Relaxed structures from a DFT study of these cases:
- a Si dangling bond (backed by three Si) with added Cl near the interface of Al2O3 on Si(001)
- a Si dangling bond (backed by three Si) near the interface of Al2O3 on Si(001)

They can include metastable forms and reference structures, such as a clean host or a free molecule. Learned potentials proposed many of the starting structures, and made any amorphous part.

A periodic cell (Al54ClH3O93Si104, charge -1, net moment 1 μB), relaxed in r2SCAN:
255
Lattice="10.8885 0 0 0 10.8885 0 0.0498 0.3116 31.9149" pbc="T T T"
O 1.441 4.23 0.045
O 4.031 7.085 0.105
Si 8.367 2.577 0.545
Si 0.234 5.289 0.53
Si 5.104 5.914 0.53
Si 6.005 10.423 0.492
Si 7.735 8.754 0.636
Si 10.698 0.441 0.672
Si 2.558 3.178 0.696
Si 3.04 8.248 0.714
Si 6.87 1.329 1.839
Si 1.383 6.953 1.809
Si 6.804 6.964 1.839
Si 9.562 4.158 1.877
Si 9.498 9.69 1.872
Si 1.43 1.54 1.96
Si 4.106 4.329 1.978
Si 4.314 9.669 1.998
Si 2.843 0.144 3.234
Si 5.515 2.827 3.152
Si 8.203 5.58 3.166
Si 0.033 8.305 3.173
Si 8.21 0.124 3.346
Si 0.006 2.846 3.324
Si 2.709 5.647 3.311
Si 5.543 8.258 3.374
Si 6.858 4.201 4.546
Si 4.158 1.524 4.602
Si 1.385 4.234 4.647
Si 9.559 6.945 4.566
Si 1.421 9.66 4.551
Si 9.57 1.486 4.684
Si 4.109 6.943 4.676
Si 6.886 9.628 4.709
Si 0.079 0.11 5.965
Si 5.493 0.142 5.994
Si 2.773 2.859 5.972
Si 8.196 2.874 5.982
Si 5.493 5.542 5.953
Si 0.022 5.599 5.979
Si 2.75 8.321 5.983
Si 8.248 8.267 6.022
Si 1.419 1.479 7.341
Si 4.139 4.207 7.332
Si 9.562 4.226 7.347
Si 6.849 6.898 7.343
Si 1.403 6.95 7.346
Si 9.62 9.65 7.345
Si 4.117 9.664 7.35
Si 6.858 1.501 7.359
Si 2.76 0.118 8.721
Si 8.25 0.126 8.692
Si 0.036 2.838 8.694
Si 5.486 2.86 8.707
Si 2.782 5.573 8.684
Si 8.209 5.564 8.726
Si 0.063 8.305 8.723
Si 5.485 8.279 8.693
Si 4.135 1.482 10.046
Si 1.409 4.209 10.029
Si 6.887 9.635 10.029
Si 9.579 1.481 10.104
Si 6.855 4.196 10.088
Si 4.135 6.914 10.081
Si 9.571 6.957 10.059
Si 1.402 9.652 10.113
Si 5.552 0.139 11.354
Si 2.747 2.822 11.379
Si 0.043 5.581 11.37
Si 2.76 8.26 11.443
Si 8.218 8.295 11.449
Si 0.038 0.117 11.497
Si 8.181 2.821 11.468
Si 5.537 5.581 11.456
Si 4.157 4.142 12.701
Si 9.548 4.265 12.726
Si 4.226 9.645 12.659
Si 1.419 1.505 12.819
Si 1.361 6.893 12.8
Si 6.839 1.423 12.864
Si 6.913 6.932 12.867
Si 9.522 9.654 12.875
Si 2.802 5.477 14.012
Si 2.914 10.988 14.009
Si 10.865 2.916 14.07
Si 5.539 8.379 14.116
Si 5.44 2.801 14.164
Si 8.277 5.543 14.241
Si 10.86 8.238 14.195
Si 8.163 10.992 14.334
Si 4.144 6.923 15.249
Si 1.513 9.654 15.26
Si 1.443 4.157 15.397
Si 9.548 1.633 15.544
Si 6.835 4.125 15.507
Si 4.096 1.434 15.579
Si 9.548 6.917 15.749
Si 6.757 9.608 15.773
Si 0.48 0.48 16.378
Si 2.134 2.219 16.578
Si 5.605 5.753 16.613
Si 2.678 8.123 16.581
Si 0.513 5.803 16.752
Si 7.96 2.688 17.042
Si 5.595 0.393 17.099
O 1.567 7.022 17.146
Si 7.833 7.955 17.139
O 6.723 6.726 17.386
O 6.963 1.353 17.529
Cl 10.174 9.947 17.506
H 4.745 5.139 17.647
O 3.58 8.734 17.765
O 2.244 2.406 18.235
O 0.425 5.054 18.212
O 8.25 3.347 18.469
O 8.197 8.504 18.616
O 5.196 0.345 18.75
Al 1.666 0.885 19.25
Al 1.091 3.632 19.215
O 1.597 10.06 19.331
Al 6.986 0.895 19.433
Al 3.692 8.333 19.44
O 0.333 2.041 19.606
O 2.521 4.704 19.569
O 5.389 7.673 19.585
O 8.727 0.608 19.658
Al 1.161 6.057 19.737
O 5.452 4.731 19.792
O 7.927 5.639 19.853
Al 6.268 6.22 19.916
O 2.233 7.496 19.988
Al 8.596 9.625 19.974
Al 7.592 3.806 20.127
O 10.687 7.212 20.097
O 6.543 2.314 20.321
Al 0.859 8.801 20.336
Al 4.434 0.208 20.436
O 6.863 10.201 20.434
O 2.921 1.108 20.499
Al 3.929 4.462 20.541
Al 9.833 1.617 20.594
O 0.323 4.661 20.58
Al 9.101 6.68 20.689
O 4.248 9.41 20.749
O 10.166 9.634 20.791
Al 5.989 8.694 21.015
O 9.059 3.15 21.138
O 8.081 8.136 21.157
O 4.149 3.095 21.634
O 6.096 6.664 21.728
O 5.173 0.769 21.964
O 10.627 0.952 22.016
O 6.929 4.08 22.045
O 3.404 5.528 21.975
Al 2.868 1.916 22.067
Al 5.845 2.528 22.066
Al 10.422 4.465 22.12
O 1.375 9.217 22.109
O 9.082 5.72 22.219
O 1.558 3.104 22.394
Al 10.653 10.056 22.498
Al 4.656 6.49 22.714
O 6.196 9.145 22.781
O 7.355 1.685 22.898
Al 8.328 3.129 22.945
Al 2.181 4.66 22.945
Al 8.218 8.468 22.925
Al 6.656 10.941 22.887
O 0.72 5.614 23.046
Al 7.234 5.598 23.07
O 10.004 8.332 23.203
O 2.201 0.885 23.323
O 3.981 7.969 23.275
O 8.344 10.242 23.261
O 10.075 3.189 23.417
Al 2.431 8.779 23.4
Al 0.451 1.84 23.469
O 5.497 5.596 23.95
Al 10.912 7.003 23.936
O 5.295 2.761 23.971
O 7.66 7.156 23.967
O 10.761 10.842 24.229
O 7.959 4.363 24.293
Al 4.987 9.189 24.284
O 2.998 4.175 24.42
O 5.735 10.846 24.51
O 1.473 7.844 24.568
Al 4.76 4.243 24.69
O 3.196 9.752 24.747
Al 9.148 10.505 24.831
Al 2.143 0.46 25.075
Al 5.082 1.445 25.081
O 1.049 2.082 25.271
O 10.258 6.171 25.352
Al 8.874 5.076 25.579
Al 7.406 7.691 25.65
O 3.45 1.592 25.688
O 5.718 8.302 25.658
O 8.56 9.064 25.699
Al 2.327 3.177 25.827
O 8.574 0.624 26.192
Al 2.019 8.468 26.175
O 7.729 6.109 26.449
O 1.431 10.246 26.431
O 4.51 4.372 26.474
O 5.884 2.035 26.56
O 1.855 4.92 26.564
O 9.874 4.239 26.806
O 3.479 7.455 26.759
Al 0.285 5.767 26.904
Al 3.401 5.722 27.051
Al 7.363 1.388 27.171
O 0.812 7.543 27.17
Al 5.192 8.126 27.421
Al 8.237 9.771 27.359
O 2.754 2.905 27.717
Al 4.736 2.885 27.667
O 7.264 8.306 27.686
Al 0.413 10.879 27.74
Al 9.678 2.996 27.99
O 9.944 9.74 27.963
O 7.968 2.664 28.176
Al 7.626 6.606 28.173
O 7.058 10.905 28.213
O 10.623 1.537 28.331
O 5.667 6.562 28.27
O 4.687 9.44 28.386
O 9.447 6.905 28.532
Al 10.656 8.148 28.474
O 0.518 5.248 28.675
O 4.442 1.371 28.773
Al 1.913 4.212 28.829
O 3.326 5.295 28.834
Al 2.713 1.56 28.936
O 5.61 3.793 28.948
O 1.809 10.957 28.927
Al 5.462 10.77 29.117
O 7.969 5.24 29.297
Al 5.007 5.413 29.412
Al 7.291 3.652 29.529
Al 9.823 5.425 29.617
O 9.912 3.53 29.68
O 1.652 2.716 29.869
O 0.58 8.594 29.878
Al 10.862 2.093 30.173
Al 1.418 9.954 30.368
O 5.71 10.923 30.838
O 0.41 0.444 31.023
O 5.529 5.554 31.032
O 7.538 3.165 31.15
O 10.299 6.02 31.171
H 8.199 8.687 31.164
H 3.415 2.86 31.527
O 2.629 9.616 31.501
O 9.788 1.988 31.875

A periodic cell (Al54ClH3O93Si104), relaxed in r2SCAN:
255
Lattice="10.8885 0 0 0 10.8885 0 0.0498 0.3116 31.9149" pbc="T T T"
O 1.454 4.244 0.025
O 4.039 7.09 0.1
Si 8.368 2.576 0.544
Si 0.24 5.293 0.518
Si 5.109 5.918 0.529
Si 6.01 10.427 0.487
Si 7.74 8.759 0.624
Si 10.695 0.437 0.676
Si 2.566 3.187 0.678
Si 3.047 8.252 0.707
Si 6.869 1.332 1.835
Si 1.387 6.958 1.795
Si 6.811 6.971 1.828
Si 1.437 1.547 1.942
Si 9.569 4.161 1.864
Si 9.495 9.69 1.871
Si 4.106 4.335 1.971
Si 4.319 9.675 1.99
Si 5.517 2.834 3.139
Si 8.211 5.587 3.148
Si 2.848 0.153 3.216
Si 0.038 8.309 3.158
Si 8.21 0.129 3.336
Si 0.013 2.852 3.307
Si 2.71 5.655 3.297
Si 5.55 8.264 3.361
Si 6.862 4.211 4.525
Si 9.564 6.952 4.548
Si 1.425 9.668 4.529
Si 4.161 1.532 4.585
Si 1.387 4.242 4.629
Si 9.573 1.495 4.664
Si 4.112 6.953 4.655
Si 6.887 9.636 4.696
Si 0.081 0.12 5.938
Si 5.499 5.554 5.927
Si 5.495 0.153 5.974
Si 2.776 2.87 5.95
Si 8.2 2.885 5.959
Si 0.026 5.607 5.958
Si 2.755 8.333 5.959
Si 8.253 8.277 5.999
Si 1.419 1.488 7.309
Si 6.861 1.514 7.334
Si 4.143 4.221 7.303
Si 9.565 4.237 7.322
Si 6.852 6.911 7.316
Si 1.407 6.962 7.32
Si 4.118 9.675 7.324
Si 9.623 9.664 7.315
Si 2.76 0.131 8.688
Si 8.254 0.139 8.661
Si 0.041 2.848 8.661
Si 5.489 2.878 8.675
Si 2.789 5.587 8.655
Si 8.213 5.579 8.694
Si 0.067 8.323 8.688
Si 5.489 8.294 8.663
Si 4.13 1.501 10.004
Si 1.414 4.219 9.992
Si 4.144 6.928 10.049
Si 9.574 6.979 10.018
Si 6.888 9.654 9.997
Si 9.582 1.497 10.07
Si 6.856 4.218 10.054
Si 1.406 9.665 10.078
Si 5.547 0.166 11.311
Si 2.761 2.846 11.35
Si 0.052 5.603 11.319
Si 8.185 2.844 11.426
Si 5.545 5.601 11.429
Si 2.77 8.277 11.405
Si 8.216 8.308 11.411
Si 0.037 0.126 11.46
Si 4.232 9.666 12.619
Si 4.171 4.16 12.678
Si 9.546 4.305 12.67
Si 1.38 6.898 12.75
Si 1.425 1.517 12.77
Si 6.827 1.462 12.81
Si 6.917 6.953 12.843
Si 9.519 9.663 12.83
Si 10.861 2.967 14.002
Si 2.824 5.497 13.99
Si 2.925 10.994 13.98
Si 10.861 8.225 14.126
Si 5.544 8.411 14.093
Si 5.458 2.843 14.152
Si 8.284 5.562 14.226
Si 8.135 11.013 14.253
Si 4.158 6.949 15.232
Si 1.504 9.621 15.194
Si 9.471 1.698 15.423
Si 1.446 4.18 15.361
Si 6.834 4.173 15.528
Si 4.12 1.45 15.553
Si 9.587 6.931 15.713
Si 6.766 9.663 15.735
Si 0.48 0.586 16.082
Si 2.15 2.239 16.529
Si 5.667 5.867 16.637
Si 2.68 8.123 16.574
Si 0.521 5.789 16.764
Si 5.595 0.414 17.119
Si 7.948 2.715 17.063
O 1.561 7.026 17.131
Si 7.934 8.07 17.081
O 6.81 6.867 17.327
O 6.98 1.356 17.538
H 4.85 5.301 17.728
O 3.591 8.727 17.741
Cl 10.668 10.675 17.888
O 2.089 2.216 18.187
O 0.456 5.01 18.208
O 8.259 3.359 18.487
O 8.428 8.71 18.473
O 5.172 0.375 18.753
Al 1.066 3.553 19.266
Al 1.613 0.74 19.355
Al 6.988 0.886 19.465
Al 3.553 8.466 19.467
O 1.879 9.879 19.482
O 2.513 4.579 19.581
O 5.33 7.685 19.605
O 8.721 0.618 19.745
O 0.37 1.991 19.783
O 5.439 4.722 19.827
Al 1.161 5.991 19.757
O 7.886 5.661 19.857
Al 6.212 6.236 19.973
O 2.244 7.399 20.03
Al 8.619 9.626 20.007
O 10.691 7.168 20.116
Al 7.564 3.82 20.158
O 6.534 2.315 20.333
Al 0.892 8.697 20.43
O 6.856 10.158 20.363
Al 4.43 0.24 20.467
O 2.906 1.122 20.524
Al 3.92 4.431 20.576
O 0.292 4.631 20.582
Al 9.809 1.622 20.696
Al 9.098 6.649 20.709
O 4.247 9.445 20.793
O 10.243 9.649 20.764
Al 5.937 8.717 21.007
O 8.123 8.142 21.127
O 9.042 3.164 21.172
O 4.143 3.071 21.672
O 6.096 6.672 21.759
O 5.217 0.758 21.976
O 3.396 5.511 21.99
O 10.576 0.929 22.109
Al 2.826 1.935 22.092
Al 5.845 2.519 22.102
O 6.912 4.079 22.065
Al 10.423 4.456 22.147
O 9.07 5.701 22.233
O 1.373 9.167 22.166
O 1.525 3.122 22.417
Al 10.653 10.028 22.541
Al 4.648 6.477 22.731
O 6.221 9.149 22.774
O 7.369 1.686 22.922
Al 8.193 8.461 22.92
Al 6.673 10.945 22.936
Al 8.32 3.14 22.981
Al 2.172 4.665 22.98
O 0.714 5.625 23.048
Al 7.219 5.593 23.099
O 9.99 8.312 23.194
O 2.174 0.896 23.34
O 3.991 7.962 23.291
O 8.363 10.234 23.274
Al 0.438 1.844 23.52
O 10.067 3.196 23.451
Al 2.439 8.756 23.452
O 5.297 2.743 23.995
O 5.484 5.58 23.965
Al 10.906 7.003 23.961
O 7.65 7.153 23.975
O 7.944 4.363 24.316
Al 4.989 9.185 24.3
O 10.789 10.78 24.285
O 2.994 4.151 24.435
O 5.744 10.836 24.533
O 1.472 7.829 24.61
Al 4.755 4.225 24.714
O 3.208 9.764 24.744
Al 9.159 10.482 24.86
Al 2.125 0.439 25.092
Al 5.066 1.428 25.107
O 1.03 2.071 25.302
O 10.251 6.163 25.366
Al 8.868 5.069 25.6
O 3.433 1.579 25.704
Al 7.398 7.681 25.665
O 5.711 8.291 25.669
O 8.554 9.048 25.717
Al 2.315 3.167 25.855
O 8.574 0.616 26.199
Al 2.002 8.441 26.228
O 4.498 4.355 26.493
O 7.718 6.099 26.46
O 1.442 10.22 26.46
O 5.872 2.02 26.578
O 1.847 4.917 26.56
O 9.87 4.228 26.817
O 3.471 7.441 26.78
Al 0.28 5.748 26.922
Al 3.389 5.707 27.072
Al 7.358 1.374 27.177
O 0.799 7.521 27.204
Al 5.184 8.113 27.435
Al 8.229 9.754 27.38
O 2.735 2.898 27.74
Al 4.725 2.871 27.686
O 7.252 8.291 27.7
Al 0.408 10.861 27.755
Al 9.673 2.979 27.997
O 9.937 9.723 27.98
O 7.962 2.651 28.179
Al 7.614 6.591 28.186
O 7.051 10.892 28.218
O 10.617 1.521 28.34
O 5.656 6.546 28.278
O 4.677 9.429 28.393
O 9.434 6.888 28.544
Al 10.642 8.131 28.504
O 0.513 5.226 28.689
O 4.429 1.358 28.781
Al 1.905 4.196 28.877
O 3.316 5.281 28.855
O 1.8 10.941 28.941
Al 2.701 1.544 28.951
O 5.601 3.778 28.962
Al 5.453 10.76 29.121
O 7.959 5.223 29.304
Al 5.001 5.399 29.423
Al 7.283 3.635 29.533
Al 9.81 5.406 29.623
O 9.902 3.513 29.688
O 1.643 2.693 29.897
O 0.57 8.576 29.906
Al 10.849 2.074 30.18
Al 1.409 9.941 30.38
O 5.71 10.925 30.837
O 0.394 0.426 31.029
O 5.535 5.547 31.038
O 7.531 3.153 31.155
O 10.29 6.018 31.169
H 8.207 8.694 31.154
H 3.436 2.878 31.515
O 2.636 9.623 31.501
O 9.786 1.982 31.881

A periodic cell (Al54ClH3O93Si104, charge -1, net moment 1 μB), relaxed in r2SCAN:
255
Lattice="10.8885 0 0 0 10.8885 0 0.0498 0.3116 31.9149" pbc="T T T"
O 1.431 4.224 0.061
O 4.015 7.083 0.113
Si 8.357 2.578 0.542
Si 0.226 5.286 0.537
Si 5.091 5.912 0.533
Si 5.998 10.422 0.49
Si 7.724 8.747 0.637
Si 10.687 0.444 0.669
Si 2.549 3.17 0.703
Si 3.028 8.247 0.725
Si 6.861 1.326 1.84
Si 1.373 6.948 1.818
Si 6.792 6.96 1.843
Si 9.55 4.155 1.881
Si 9.488 9.687 1.87
Si 1.418 1.534 1.966
Si 4.096 4.324 1.982
Si 4.307 9.667 2.003
Si 2.831 0.136 3.237
Si 5.504 2.82 3.155
Si 8.19 5.574 3.17
Si 0.019 8.3 3.176
Si 8.199 0.118 3.346
Si 10.882 2.84 3.328
Si 2.698 5.639 3.317
Si 5.532 8.253 3.379
Si 6.846 4.193 4.55
Si 4.146 1.516 4.605
Si 9.547 6.938 4.569
Si 1.41 9.651 4.554
Si 9.558 1.478 4.687
Si 1.374 4.226 4.652
Si 4.098 6.936 4.679
Si 6.876 9.621 4.713
Si 0.066 0.1 5.968
Si 5.48 0.132 5.998
Si 2.759 2.848 5.977
Si 8.183 2.864 5.986
Si 5.481 5.532 5.955
Si 0.009 5.589 5.983
Si 2.737 8.311 5.987
Si 8.235 8.258 6.027
Si 1.405 1.466 7.345
Si 4.127 4.195 7.335
Si 6.836 6.885 7.347
Si 9.609 9.639 7.348
Si 6.845 1.489 7.363
Si 9.549 4.214 7.351
Si 1.391 6.939 7.35
Si 4.104 9.652 7.354
Si 2.745 0.102 8.726
Si 8.237 0.112 8.695
Si 0.02 2.823 8.697
Si 5.472 2.847 8.71
Si 8.194 5.55 8.731
Si 2.768 5.559 8.687
Si 0.05 8.293 8.726
Si 5.47 8.264 8.696
Si 4.119 1.469 10.047
Si 1.395 4.193 10.03
Si 6.874 9.618 10.03
Si 9.566 1.463 10.111
Si 6.842 4.178 10.094
Si 4.121 6.897 10.085
Si 9.558 6.944 10.061
Si 1.388 9.635 10.12
Si 5.535 0.121 11.348
Si 2.726 2.803 11.382
Si 0.03 5.566 11.368
Si 8.165 2.8 11.475
Si 5.521 5.561 11.458
Si 2.744 8.238 11.45
Si 8.205 8.28 11.451
Si 0.023 10.986 11.505
Si 4.137 4.122 12.7
Si 9.54 4.247 12.723
Si 4.21 9.63 12.656
Si 1.402 1.485 12.828
Si 1.343 6.868 12.809
Si 6.819 1.394 12.864
Si 6.9 6.913 12.864
Si 9.507 9.634 12.885
Si 2.781 5.446 14.021
Si 2.896 10.963 14.011
Si 10.849 2.899 14.072
Si 5.528 8.366 14.104
Si 5.408 2.765 14.154
Si 8.264 5.521 14.231
Si 10.842 8.212 14.204
Si 8.141 10.967 14.342
Si 4.111 6.934 15.231
Si 1.495 9.63 15.267
Si 1.43 4.121 15.416
Si 9.512 1.629 15.539
Si 6.827 4.084 15.472
Si 4.081 1.397 15.588
Si 9.54 6.868 15.757
Si 6.728 9.579 15.785
Si 0.442 0.468 16.343
Si 5.562 5.701 16.526
Si 2.121 2.177 16.6
Si 2.661 8.115 16.604
Si 0.514 5.77 16.776
Si 5.581 0.367 17.124
Si 7.925 2.678 17.05
Si 7.843 7.935 17.136
O 1.555 7.004 17.155
O 6.95 1.33 17.534
O 6.693 6.636 17.461
Cl 10.149 9.959 17.511
H 4.711 5.101 17.579
O 3.581 8.711 17.777
O 0.448 5.026 18.236
O 2.268 2.357 18.253
O 8.179 3.38 18.456
O 8.179 8.46 18.629
O 5.186 0.318 18.762
Al 1.162 3.626 19.245
Al 1.696 0.88 19.325
Al 6.378 6.247 19.312
O 1.586 10.062 19.311
Al 6.982 0.887 19.455
O 2.602 4.717 19.532
Al 3.723 8.314 19.461
O 0.36 2.047 19.63
O 5.405 7.649 19.561
O 8.726 0.617 19.674
O 5.575 4.761 19.711
Al 1.193 6.061 19.743
O 7.974 5.687 19.785
O 2.245 7.502 19.987
Al 8.586 9.634 20
Al 7.512 3.865 20.137
O 10.702 7.208 20.091
O 6.537 2.31 20.329
Al 0.868 8.804 20.339
O 6.843 10.18 20.431
O 2.973 1.063 20.534
Al 4.035 4.517 20.507
Al 4.486 11.03 20.481
Al 9.829 1.652 20.6
O 0.421 4.655 20.61
Al 9.093 6.721 20.677
O 4.28 9.347 20.793
O 10.177 9.642 20.785
O 9.048 3.192 21.108
Al 6.048 8.556 21.072
O 8.1 8.175 21.176
O 4.199 3.123 21.581
O 6.111 6.756 21.798
O 3.442 5.547 21.948
O 5.175 0.777 22.004
O 10.627 0.968 22.018
O 6.92 4.11 22.026
Al 2.958 1.916 22.082
Al 5.862 2.538 22.073
Al 10.421 4.516 22.103
O 1.387 9.229 22.104
O 9.085 5.749 22.185
O 1.629 3.092 22.39
Al 10.663 10.069 22.5
Al 4.669 6.521 22.724
O 6.241 9.172 22.821
O 7.368 1.716 22.903
Al 8.34 3.171 22.923
Al 2.203 4.677 22.907
Al 6.678 10.961 22.923
O 0.739 5.637 23.035
Al 7.207 5.656 23.033
Al 8.225 8.498 22.956
O 10.016 8.35 23.203
O 2.236 0.886 23.318
O 3.986 7.994 23.304
O 8.383 10.279 23.275
Al 0.496 1.886 23.428
O 10.102 3.226 23.373
Al 2.44 8.809 23.409
Al 0.04 7.022 23.935
O 5.274 2.768 23.962
O 5.497 5.611 23.964
O 7.699 7.168 23.991
O 10.812 10.832 24.236
O 7.97 4.397 24.261
Al 5.002 9.203 24.3
O 2.997 4.211 24.41
O 5.746 10.864 24.538
O 1.48 7.867 24.571
Al 4.757 4.259 24.686
O 3.195 9.766 24.777
Al 9.192 10.524 24.846
Al 2.119 0.474 25.069
Al 5.067 1.459 25.086
O 1.048 2.113 25.241
O 10.268 6.187 25.345
Al 8.873 5.101 25.56
O 3.438 1.611 25.691
Al 7.42 7.708 25.663
O 5.732 8.316 25.673
O 8.573 9.088 25.709
Al 2.327 3.2 25.811
O 8.602 0.651 26.197
Al 2.03 8.493 26.174
O 1.428 10.268 26.447
O 4.504 4.381 26.472
O 7.737 6.121 26.457
O 5.884 2.054 26.555
O 1.853 4.93 26.567
O 9.869 4.255 26.796
O 3.485 7.469 26.765
Al 0.285 5.782 26.9
Al 3.4 5.736 27.045
Al 7.367 1.403 27.158
O 0.818 7.558 27.17
Al 5.194 8.136 27.426
Al 8.245 9.786 27.369
O 2.751 2.916 27.716
Al 4.734 2.898 27.662
O 7.277 8.319 27.697
Al 0.414 10.891 27.754
Al 9.678 3.011 27.98
O 9.947 9.753 27.983
O 7.969 2.676 28.171
Al 7.632 6.617 28.179
O 7.058 10.923 28.204
O 10.629 1.555 28.33
O 5.675 6.576 28.279
O 4.691 9.449 28.394
O 9.453 6.915 28.54
Al 10.664 8.157 28.478
O 0.516 5.256 28.673
O 4.444 1.383 28.771
Al 1.914 4.222 28.815
O 3.326 5.307 28.83
Al 2.714 1.573 28.934
O 5.612 3.804 28.945
O 1.812 10.969 28.94
Al 5.465 10.784 29.113
O 7.97 5.252 29.306
Al 5.007 5.422 29.408
Al 7.293 3.661 29.525
Al 9.825 5.433 29.617
O 9.907 3.538 29.679
O 1.654 2.732 29.87
O 0.588 8.597 29.886
Al 10.864 2.106 30.167
Al 1.418 9.962 30.375
O 5.709 10.928 30.838
O 0.403 0.453 31.023
O 5.515 5.554 31.035
O 7.529 3.168 31.149
O 10.297 6.021 31.177
H 8.187 8.676 31.167
H 3.405 2.849 31.538
O 2.615 9.625 31.523
O 9.779 1.992 31.878
